Relaxed structures from a DFT study of Cr(CO)6 adsorbed on bare Cu(111)

They can include metastable forms and reference structures, such as a clean host or a free molecule. Learned potentials proposed many of the starting structures, and made any amorphous part.

A slab (C6CrCu64O6), relaxed in r2SCAN+rVV10 with the first 32 atoms held:
77
Lattice="10.07 0 0 -5.035 8.7209 0 0 0 27" pbc="T T F"
Cu 0 1.454 5
Cu 2.518 1.454 5
Cu 5.035 1.454 5
Cu 7.553 1.454 5
Cu -1.259 3.634 5
Cu 1.259 3.634 5
Cu 3.776 3.634 5
Cu 6.294 3.634 5
Cu -2.518 5.814 5
Cu 0 5.814 5
Cu 2.518 5.814 5
Cu 5.035 5.814 5
Cu -3.776 7.994 5
Cu -1.259 7.994 5
Cu 1.259 7.994 5
Cu 3.776 7.994 5
Cu 1.259 0.727 7.056
Cu 3.776 0.727 7.056
Cu 6.294 0.727 7.056
Cu 8.811 0.727 7.056
Cu 0 2.907 7.056
Cu 2.518 2.907 7.056
Cu 5.035 2.907 7.056
Cu 7.553 2.907 7.056
Cu -1.259 5.087 7.056
Cu 1.259 5.087 7.056
Cu 3.776 5.087 7.056
Cu 6.294 5.087 7.056
Cu -2.518 7.267 7.056
Cu 0 7.267 7.056
Cu 2.518 7.267 7.056
Cu 5.035 7.267 7.056
Cu 2.481 0.022 9.095
Cu 4.998 0.023 9.096
Cu 7.518 0.021 9.097
Cu 10.033 0.021 9.1
Cu 1.222 2.202 9.095
Cu 3.74 2.201 9.1
Cu 6.256 2.202 9.098
Cu 8.775 2.201 9.095
Cu -0.037 4.382 9.1
Cu 2.48 4.381 9.095
Cu 4.998 4.381 9.097
Cu 7.516 4.382 9.097
Cu -1.295 6.561 9.098
Cu 1.221 6.561 9.097
Cu 3.74 6.563 9.098
Cu 6.257 6.562 9.097
Cu -0.046 1.482 11.126
Cu 2.469 1.479 11.127
Cu 4.989 1.48 11.133
Cu 7.508 1.481 11.123
Cu -1.306 3.658 11.126
Cu 1.214 3.659 11.127
Cu 3.729 3.663 11.126
Cu 6.248 3.662 11.127
Cu -2.565 5.84 11.127
Cu -0.046 5.841 11.133
Cu 2.472 5.839 11.123
Cu 4.99 5.839 11.127
Cu -3.819 8.021 11.126
Cu -1.306 8.022 11.123
Cu 1.213 8.021 11.12
Cu 3.73 8.021 11.133
O 5.028 1.521 14.138
O -0.073 5.834 14.127
O 3.778 7.99 14.127
C 5.503 0.668 14.733
C 0.429 6.67 14.726
C 2.803 7.999 14.726
Cr 1.235 8.015 15.788
C 7.062 0.621 16.887
C 1.995 6.662 16.878
C -0.31 8.031 16.887
O 7.539 1.422 17.546
O 2.454 5.847 17.531
O -1.242 8.041 17.546

A slab (C6CrCu64O6), relaxed in r2SCAN+rVV10 with the first 32 atoms held:
77
Lattice="10.07 0 0 -5.035 8.7209 0 0 0 27" pbc="T T F"
Cu 0 1.454 5
Cu 2.518 1.454 5
Cu 5.035 1.454 5
Cu 7.553 1.454 5
Cu -1.259 3.634 5
Cu 1.259 3.634 5
Cu 3.776 3.634 5
Cu 6.294 3.634 5
Cu -2.518 5.814 5
Cu 0 5.814 5
Cu 2.518 5.814 5
Cu 5.035 5.814 5
Cu -3.776 7.994 5
Cu -1.259 7.994 5
Cu 1.259 7.994 5
Cu 3.776 7.994 5
Cu 1.259 0.727 7.056
Cu 3.776 0.727 7.056
Cu 6.294 0.727 7.056
Cu 8.811 0.727 7.056
Cu 0 2.907 7.056
Cu 2.518 2.907 7.056
Cu 5.035 2.907 7.056
Cu 7.553 2.907 7.056
Cu -1.259 5.087 7.056
Cu 1.259 5.087 7.056
Cu 3.776 5.087 7.056
Cu 6.294 5.087 7.056
Cu -2.518 7.267 7.056
Cu 0 7.267 7.056
Cu 2.518 7.267 7.056
Cu 5.035 7.267 7.056
Cu 2.481 0.024 9.095
Cu 4.999 0.022 9.095
Cu 7.516 0.022 9.096
Cu 10.032 0.022 9.096
Cu 1.222 2.201 9.1
Cu 3.739 2.201 9.1
Cu 6.258 2.201 9.096
Cu 8.774 2.201 9.097
Cu -0.038 4.383 9.099
Cu 2.48 4.382 9.098
Cu 4.999 4.383 9.1
Cu 7.516 4.38 9.096
Cu -1.294 6.561 9.095
Cu 1.221 6.562 9.099
Cu 3.74 6.562 9.1
Cu 6.255 6.561 9.095
Cu -0.049 1.48 11.127
Cu 2.471 1.48 11.135
Cu 4.991 1.479 11.127
Cu 7.506 1.48 11.132
Cu -1.307 3.659 11.127
Cu 1.212 3.661 11.126
Cu 3.73 3.66 11.125
Cu 6.249 3.659 11.127
Cu -2.563 5.841 11.118
Cu -0.047 5.841 11.133
Cu 2.47 5.841 11.126
Cu 4.989 5.841 11.135
Cu -3.823 8.021 11.117
Cu -1.305 8.021 11.118
Cu 1.213 8.023 11.127
Cu 3.729 8.024 11.127
O 2.431 1.149 14.128
O 5.279 6.009 14.13
O -0.372 6.056 14.164
C 2.428 0.171 14.72
C -1.228 6.542 14.745
C 6.117 6.514 14.722
Cr -2.608 7.324 15.784
C -2.606 5.787 16.894
C -3.965 8.091 16.862
C -1.288 8.114 16.892
O -4.783 8.554 17.509
O -2.605 4.862 17.563
O -0.494 8.591 17.558

A slab (C6CrCu64O6), relaxed in r2SCAN+rVV10 with the first 32 atoms held:
77
Lattice="10.07 0 0 -5.035 8.7209 0 0 0 27" pbc="T T F"
Cu 0 1.454 5
Cu 2.518 1.454 5
Cu 5.035 1.454 5
Cu 7.553 1.454 5
Cu -1.259 3.634 5
Cu 1.259 3.634 5
Cu 3.776 3.634 5
Cu 6.294 3.634 5
Cu -2.518 5.814 5
Cu 0 5.814 5
Cu 2.518 5.814 5
Cu 5.035 5.814 5
Cu -3.776 7.994 5
Cu -1.259 7.994 5
Cu 1.259 7.994 5
Cu 3.776 7.994 5
Cu 1.259 0.727 7.056
Cu 3.776 0.727 7.056
Cu 6.294 0.727 7.056
Cu 8.811 0.727 7.056
Cu 0 2.907 7.056
Cu 2.518 2.907 7.056
Cu 5.035 2.907 7.056
Cu 7.553 2.907 7.056
Cu -1.259 5.087 7.056
Cu 1.259 5.087 7.056
Cu 3.776 5.087 7.056
Cu 6.294 5.087 7.056
Cu -2.518 7.267 7.056
Cu 0 7.267 7.056
Cu 2.518 7.267 7.056
Cu 5.035 7.267 7.056
Cu 2.475 0.018 9.096
Cu 5.001 0.02 9.087
Cu 7.527 0.012 9.099
Cu 10.038 0.017 9.051
Cu 1.218 2.194 9.105
Cu 3.74 2.217 9.1
Cu 6.26 2.216 9.102
Cu 8.786 2.192 9.105
Cu -0.032 4.387 9.079
Cu 2.502 4.373 9.112
Cu 4.999 4.378 9.132
Cu 7.5 4.373 9.11
Cu -1.305 6.549 9.102
Cu 1.232 6.548 9.099
Cu 3.755 6.566 9.117
Cu 6.246 6.569 9.116
Cu 4.984 1.448 11.091
Cu 2.477 1.476 11.097
Cu 7.497 1.474 11.104
Cu -1.287 3.668 11.102
Cu 1.199 3.669 11.102
Cu -2.564 5.837 11.139
Cu -0.048 5.838 11.13
Cu 2.465 5.836 11.136
Cu -1.304 8.011 11.118
Cu 1.208 8.012 11.118
Cu -0.039 1.5 11.168
Cu 3.723 3.647 11.227
Cu 6.255 3.648 11.219
Cu 4.986 5.838 11.18
Cu -3.82 8.034 11.152
Cu 3.727 8.027 11.156
C 9.961 0.114 12.578
Cr 5.013 4.416 13.442
C 3.634 3.109 13.476
C 6.364 3.084 13.457
O 10.005 0.046 13.738
O 2.829 2.337 13.791
O 7.149 2.282 13.755
C 3.677 5.727 13.754
C 6.346 5.73 13.766
O -2.937 6.484 14.128
O 2.875 6.468 14.111
C 5.018 4.156 15.263
O 5.02 3.971 16.393

A slab (C6CrCu64O6), relaxed in r2SCAN+rVV10 with the first 32 atoms held:
77
Lattice="10.07 0 0 -5.035 8.7209 0 0 0 27" pbc="T T F"
Cu 0 1.454 5
Cu 2.518 1.454 5
Cu 5.035 1.454 5
Cu 7.553 1.454 5
Cu -1.259 3.634 5
Cu 1.259 3.634 5
Cu 3.776 3.634 5
Cu 6.294 3.634 5
Cu -2.518 5.814 5
Cu 0 5.814 5
Cu 2.518 5.814 5
Cu 5.035 5.814 5
Cu -3.776 7.994 5
Cu -1.259 7.994 5
Cu 1.259 7.994 5
Cu 3.776 7.994 5
Cu 1.259 0.727 7.056
Cu 3.776 0.727 7.056
Cu 6.294 0.727 7.056
Cu 8.811 0.727 7.056
Cu 0 2.907 7.056
Cu 2.518 2.907 7.056
Cu 5.035 2.907 7.056
Cu 7.553 2.907 7.056
Cu -1.259 5.087 7.056
Cu 1.259 5.087 7.056
Cu 3.776 5.087 7.056
Cu 6.294 5.087 7.056
Cu -2.518 7.267 7.056
Cu 0 7.267 7.056
Cu 2.518 7.267 7.056
Cu 5.035 7.267 7.056
Cu 2.498 0.02 9.099
Cu 5.017 0.007 9.112
Cu 7.503 0.013 9.099
Cu 10.036 0.019 9.087
Cu 1.229 2.216 9.103
Cu 3.738 2.194 9.079
Cu 6.262 2.209 9.105
Cu 8.775 2.208 9.096
Cu -0.047 4.388 9.116
Cu 2.481 4.4 9.11
Cu 5.013 4.377 9.105
Cu 7.522 4.38 9.051
Cu -1.29 6.546 9.117
Cu 1.227 6.563 9.132
Cu 3.729 6.552 9.102
Cu 6.272 6.556 9.099
Cu -0.036 1.484 11.118
Cu 2.474 1.483 11.129
Cu 4.976 1.487 11.102
Cu 7.514 1.477 11.097
Cu 3.734 3.64 11.101
Cu 1.217 3.663 11.14
Cu 4.992 5.851 11.104
Cu -3.815 8.029 11.118
Cu -1.304 8.029 11.136
Cu 3.757 8.04 11.091
Cu 6.236 3.644 11.169
Cu -1.313 3.652 11.152
Cu -2.568 5.84 11.157
Cu -0.043 5.845 11.181
Cu 2.488 5.839 11.216
Cu 1.222 8.032 11.227
C 7.415 4.394 12.577
Cr 1.214 6.529 13.443
C 3.045 6.031 13.452
C 1.647 8.378 13.476
O 7.491 4.387 13.737
O 4.133 5.755 13.746
O 6.943 0.742 13.79
C 0.75 4.716 13.768
C -0.591 7.022 13.76
O 0.496 3.656 14.132
O -1.634 7.342 14.121
C 1.449 6.655 15.262
O 1.617 6.745 16.391

A slab (C6CrCu64O6), relaxed in r2SCAN+rVV10 with the first 32 atoms held:
77
Lattice="10.07 0 0 -5.035 8.7209 0 0 0 27" pbc="T T F"
Cu 0 1.454 5
Cu 2.518 1.454 5
Cu 5.035 1.454 5
Cu 7.553 1.454 5
Cu -1.259 3.634 5
Cu 1.259 3.634 5
Cu 3.776 3.634 5
Cu 6.294 3.634 5
Cu -2.518 5.814 5
Cu 0 5.814 5
Cu 2.518 5.814 5
Cu 5.035 5.814 5
Cu -3.776 7.994 5
Cu -1.259 7.994 5
Cu 1.259 7.994 5
Cu 3.776 7.994 5
Cu 1.259 0.727 7.056
Cu 3.776 0.727 7.056
Cu 6.294 0.727 7.056
Cu 8.811 0.727 7.056
Cu 0 2.907 7.056
Cu 2.518 2.907 7.056
Cu 5.035 2.907 7.056
Cu 7.553 2.907 7.056
Cu -1.259 5.087 7.056
Cu 1.259 5.087 7.056
Cu 3.776 5.087 7.056
Cu 6.294 5.087 7.056
Cu -2.518 7.267 7.056
Cu 0 7.267 7.056
Cu 2.518 7.267 7.056
Cu 5.035 7.267 7.056
Cu 2.484 0.031 9.086
Cu 7.496 0.005 9.113
Cu 10.033 0.029 9.084
Cu 1.222 2.239 9.132
Cu 3.746 2.195 9.085
Cu 6.257 2.207 9.11
Cu 8.774 2.198 9.084
Cu -0.032 4.386 9.104
Cu 2.481 4.388 9.098
Cu 5.015 4.373 9.113
Cu 7.504 4.373 9.115
Cu -1.287 6.557 9.087
Cu 1.223 6.553 9.125
Cu 3.737 6.559 9.086
Cu 6.26 6.573 9.08
Cu -0.014 8.72 9.114
Cu 4.975 1.446 11.106
Cu 7.517 1.447 11.11
Cu -0.043 1.492 11.124
Cu 2.465 1.493 11.125
Cu -1.304 3.63 11.087
Cu 3.725 3.632 11.085
Cu 2.543 5.841 11.142
Cu -2.593 5.864 11.088
Cu 5.017 5.866 11.089
Cu -3.824 8.05 11.112
Cu -1.335 8.044 11.1
Cu 3.756 8.046 11.099
Cu 6.246 3.643 11.225
Cu 1.212 3.727 11.248
Cu -0.12 5.843 11.153
Cu 1.213 7.953 11.262
C 6.236 3.491 13.054
Cr 1.223 5.907 13.346
C -0.666 5.887 13.454
C 3.11 5.905 13.469
C 1.236 4.017 13.629
C 1.204 7.812 13.561
O -1.781 5.868 13.771
O 4.224 5.899 13.783
O 6.226 0.156 14.012
O 1.245 2.955 14.081
O 6.237 3.395 14.186
C 1.214 5.955 15.184
O 1.207 5.989 16.328

A slab (C6CrCu64O6), relaxed in rev-vdW-DF2 with the first 32 atoms held:
77
Lattice="10.204 0 0 -5.102 8.8369 0 0 0 27.3591" pbc="T T F"
Cu 0 1.473 5.066
Cu 2.551 1.473 5.066
Cu 5.102 1.473 5.066
Cu 7.653 1.473 5.066
Cu -1.276 3.682 5.066
Cu 1.276 3.682 5.066
Cu 3.826 3.682 5.066
Cu 6.378 3.682 5.066
Cu -2.551 5.891 5.066
Cu 0 5.891 5.066
Cu 2.551 5.891 5.066
Cu 5.102 5.891 5.066
Cu -3.826 8.1 5.066
Cu -1.276 8.1 5.066
Cu 1.276 8.1 5.066
Cu 3.826 8.1 5.066
Cu 1.276 0.737 7.15
Cu 3.826 0.737 7.15
Cu 6.378 0.737 7.15
Cu 8.928 0.737 7.15
Cu 0 2.946 7.15
Cu 2.551 2.946 7.15
Cu 5.102 2.946 7.15
Cu 7.653 2.946 7.15
Cu -1.276 5.155 7.15
Cu 1.276 5.155 7.15
Cu 3.826 5.155 7.15
Cu 6.378 5.155 7.15
Cu -2.551 7.364 7.15
Cu 0 7.364 7.15
Cu 2.552 7.364 7.15
Cu 5.102 7.364 7.15
Cu 2.518 0.019 9.215
Cu 5.068 0.02 9.214
Cu 7.621 0.019 9.214
Cu 10.171 0.019 9.217
Cu 1.243 2.228 9.216
Cu 3.793 2.229 9.218
Cu 6.344 2.229 9.216
Cu 8.896 2.228 9.215
Cu -0.033 4.438 9.218
Cu 2.518 4.437 9.215
Cu 5.069 4.437 9.216
Cu 7.62 4.438 9.216
Cu -1.309 6.646 9.216
Cu 1.242 6.646 9.214
Cu 3.794 6.647 9.216
Cu 6.344 6.647 9.217
Cu -0.039 1.497 11.276
Cu 2.51 1.495 11.276
Cu 5.063 1.495 11.276
Cu 7.614 1.496 11.273
Cu -1.316 3.704 11.277
Cu 1.237 3.704 11.276
Cu 3.786 3.707 11.276
Cu 6.338 3.706 11.277
Cu -2.591 5.914 11.277
Cu -0.039 5.915 11.277
Cu 2.512 5.915 11.273
Cu 5.062 5.914 11.277
Cu -3.865 8.124 11.276
Cu -1.315 8.124 11.273
Cu 1.236 8.124 11.269
Cu 3.786 8.124 11.276
O 5.046 1.466 14.506
O 0.112 5.915 14.509
O 3.825 8.256 14.519
C 5.559 0.647 15.132
C 0.562 6.772 15.132
C 2.858 8.22 15.142
Cr 1.287 8.159 16.21
C 7.103 0.694 17.314
C 2.105 6.845 17.312
C -0.27 8.097 17.296
O 7.534 1.526 17.981
O 2.597 6.046 17.977
O -1.215 8.059 17.951

A slab (C6CrCu64O6), relaxed in vdW-DF2 with the first 32 atoms held:
77
Lattice="10.6168 0 0 -5.3084 9.1944 0 0 0 28.4661" pbc="T T F"
Cu 0 1.533 5.271
Cu 2.655 1.533 5.271
Cu 5.308 1.533 5.271
Cu 7.963 1.533 5.271
Cu -1.327 3.831 5.271
Cu 1.327 3.831 5.271
Cu 3.981 3.831 5.271
Cu 6.636 3.831 5.271
Cu -2.655 6.13 5.271
Cu 0 6.13 5.271
Cu 2.655 6.13 5.271
Cu 5.308 6.13 5.271
Cu -3.981 8.428 5.271
Cu -1.327 8.428 5.271
Cu 1.327 8.428 5.271
Cu 3.981 8.428 5.271
Cu 1.327 0.766 7.439
Cu 3.981 0.766 7.439
Cu 6.636 0.766 7.439
Cu 9.289 0.766 7.439
Cu 0 3.065 7.439
Cu 2.655 3.065 7.439
Cu 5.308 3.065 7.439
Cu 7.963 3.065 7.439
Cu -1.327 5.363 7.439
Cu 1.327 5.363 7.439
Cu 3.981 5.363 7.439
Cu 6.636 5.363 7.439
Cu -2.655 7.662 7.439
Cu 0 7.662 7.439
Cu 2.655 7.662 7.439
Cu 5.308 7.662 7.439
Cu 2.631 0.013 9.587
Cu 5.284 0.014 9.585
Cu 7.941 0.014 9.585
Cu 10.595 0.013 9.589
Cu 1.304 2.312 9.588
Cu 3.958 2.312 9.59
Cu 6.612 2.313 9.588
Cu 9.268 2.312 9.587
Cu -0.023 4.61 9.59
Cu 2.631 4.609 9.587
Cu 5.286 4.61 9.588
Cu 7.94 4.611 9.589
Cu -1.351 6.908 9.588
Cu 1.304 6.907 9.585
Cu 3.96 6.909 9.588
Cu 6.612 6.909 9.589
Cu -0.023 1.547 11.743
Cu 2.63 1.545 11.743
Cu 5.286 1.544 11.739
Cu 7.94 1.546 11.738
Cu -1.351 3.843 11.743
Cu 1.305 3.843 11.743
Cu 3.958 3.846 11.743
Cu 6.613 3.845 11.743
Cu -2.678 6.143 11.743
Cu -0.022 6.144 11.739
Cu 2.631 6.142 11.739
Cu 5.286 6.142 11.743
Cu -4.003 8.441 11.743
Cu -1.35 8.442 11.738
Cu 1.304 8.441 11.73
Cu 3.957 8.441 11.739
O 0.006 6.21 15.045
O 5.319 1.473 15.05
O 3.865 8.436 15.051
C 5.799 0.637 15.68
C 0.487 7.044 15.676
C 2.901 8.436 15.681
Cr 1.292 8.435 16.789
C 7.399 0.62 17.922
C 2.087 7.048 17.915
C -0.307 8.435 17.915
O 7.869 1.433 18.586
O 2.557 6.231 18.575
O -1.25 8.435 18.575

A slab (C6CrCu64O6), relaxed in rev-vdW-DF2 with the first 32 atoms held:
77
Lattice="10.204 0 0 -5.102 8.8369 0 0 0 27.3591" pbc="T T F"
Cu 0 1.473 5.066
Cu 2.551 1.473 5.066
Cu 5.102 1.473 5.066
Cu 7.653 1.473 5.066
Cu -1.276 3.682 5.066
Cu 1.276 3.682 5.066
Cu 3.826 3.682 5.066
Cu 6.378 3.682 5.066
Cu -2.551 5.891 5.066
Cu 0 5.891 5.066
Cu 2.551 5.891 5.066
Cu 5.102 5.891 5.066
Cu -3.826 8.1 5.066
Cu -1.276 8.1 5.066
Cu 1.276 8.1 5.066
Cu 3.826 8.1 5.066
Cu 1.276 0.737 7.15
Cu 3.826 0.737 7.15
Cu 6.378 0.737 7.15
Cu 8.928 0.737 7.15
Cu 0 2.946 7.15
Cu 2.551 2.946 7.15
Cu 5.102 2.946 7.15
Cu 7.653 2.946 7.15
Cu -1.276 5.155 7.15
Cu 1.276 5.155 7.15
Cu 3.826 5.155 7.15
Cu 6.378 5.155 7.15
Cu -2.551 7.364 7.15
Cu 0 7.364 7.15
Cu 2.552 7.364 7.15
Cu 5.102 7.364 7.15
Cu 2.518 0.03 9.204
Cu 7.598 0.002 9.231
Cu 10.169 0.028 9.202
Cu 3.797 2.221 9.203
Cu 6.342 2.234 9.229
Cu 8.894 2.225 9.202
Cu -0.029 4.444 9.226
Cu 2.514 4.445 9.219
Cu 5.085 4.426 9.229
Cu 7.604 4.426 9.232
Cu -1.299 6.642 9.205
Cu 1.241 6.636 9.247
Cu 3.787 6.645 9.202
Cu 6.346 6.66 9.191
Cu -0.012 8.832 9.231
Cu 1.241 2.269 9.253
Cu 5.046 1.457 11.25
Cu -1.317 3.676 11.232
Cu 3.779 3.678 11.229
Cu -2.625 5.938 11.22
Cu 5.09 5.941 11.22
Cu -1.349 8.146 11.249
Cu 3.811 8.149 11.247
Cu -0.038 1.51 11.271
Cu 2.502 1.51 11.271
Cu 7.621 1.458 11.255
Cu -0.123 5.92 11.31
Cu 2.586 5.918 11.293
Cu -3.87 8.152 11.262
Cu 6.334 3.688 11.374
Cu 1.234 3.782 11.412
Cu 1.234 8.049 11.408
C 6.304 3.52 13.221
Cr 1.246 5.94 13.516
C -0.647 5.914 13.664
C 3.137 5.954 13.683
C 1.271 4.039 13.789
C 1.218 7.846 13.754
O -1.756 5.894 14.02
O 4.246 5.96 14.036
O 6.301 0.074 14.222
O 1.286 2.977 14.263
O 6.291 3.408 14.36
C 1.237 5.974 15.36
O 1.233 6.008 16.513

A slab (C6CrCu64O6), relaxed in vdW-DF2 with the first 32 atoms held:
77
Lattice="10.6168 0 0 -5.3084 9.1944 0 0 0 28.4661" pbc="T T F"
Cu 0 1.533 5.271
Cu 2.655 1.533 5.271
Cu 5.308 1.533 5.271
Cu 7.963 1.533 5.271
Cu -1.327 3.831 5.271
Cu 1.327 3.831 5.271
Cu 3.981 3.831 5.271
Cu 6.636 3.831 5.271
Cu -2.655 6.13 5.271
Cu 0 6.13 5.271
Cu 2.655 6.13 5.271
Cu 5.308 6.13 5.271
Cu -3.981 8.428 5.271
Cu -1.327 8.428 5.271
Cu 1.327 8.428 5.271
Cu 3.981 8.428 5.271
Cu 1.327 0.766 7.439
Cu 3.981 0.766 7.439
Cu 6.636 0.766 7.439
Cu 9.289 0.766 7.439
Cu 0 3.065 7.439
Cu 2.655 3.065 7.439
Cu 5.308 3.065 7.439
Cu 7.963 3.065 7.439
Cu -1.327 5.363 7.439
Cu 1.327 5.363 7.439
Cu 3.981 5.363 7.439
Cu 6.636 5.363 7.439
Cu -2.655 7.662 7.439
Cu 0 7.662 7.439
Cu 2.655 7.662 7.439
Cu 5.308 7.662 7.439
Cu 2.631 0.019 9.573
Cu 5.303 0 9.588
Cu 7.917 0.005 9.589
Cu 10.587 0.017 9.571
Cu 1.302 2.33 9.587
Cu 3.955 2.312 9.567
Cu 6.608 2.34 9.622
Cu 9.267 2.314 9.566
Cu -0.027 4.633 9.584
Cu 2.627 4.635 9.584
Cu 5.307 4.599 9.618
Cu 7.914 4.602 9.617
Cu -1.329 6.905 9.585
Cu 1.3 6.909 9.617
Cu 3.932 6.905 9.586
Cu 6.612 6.92 9.562
Cu 5.257 1.526 11.689
Cu 7.959 1.526 11.69
Cu -0.023 1.555 11.732
Cu 2.618 1.554 11.732
Cu -1.329 3.84 11.687
Cu 3.924 3.834 11.685
Cu 1.299 3.856 11.721
Cu -2.683 6.183 11.671
Cu 5.282 6.188 11.671
Cu -4.01 8.466 11.726
Cu -1.373 8.467 11.703
Cu 3.972 8.467 11.702
Cu 2.623 6.15 11.833
Cu -0.028 6.152 11.836
Cu 1.298 8.41 11.829
Cu 6.605 3.85 11.907
C 6.627 3.891 13.838
Cr 1.297 6.613 14.448
C 3.239 6.498 14.549
C 1.369 8.564 14.523
C -0.647 6.648 14.56
C 1.22 4.673 14.664
O 6.72 0.498 14.793
O 4.371 6.409 14.785
O -1.782 6.641 14.797
O 1.171 3.555 14.956
O 6.655 3.922 14.978
C 1.308 6.705 16.34
O 1.316 6.77 17.494
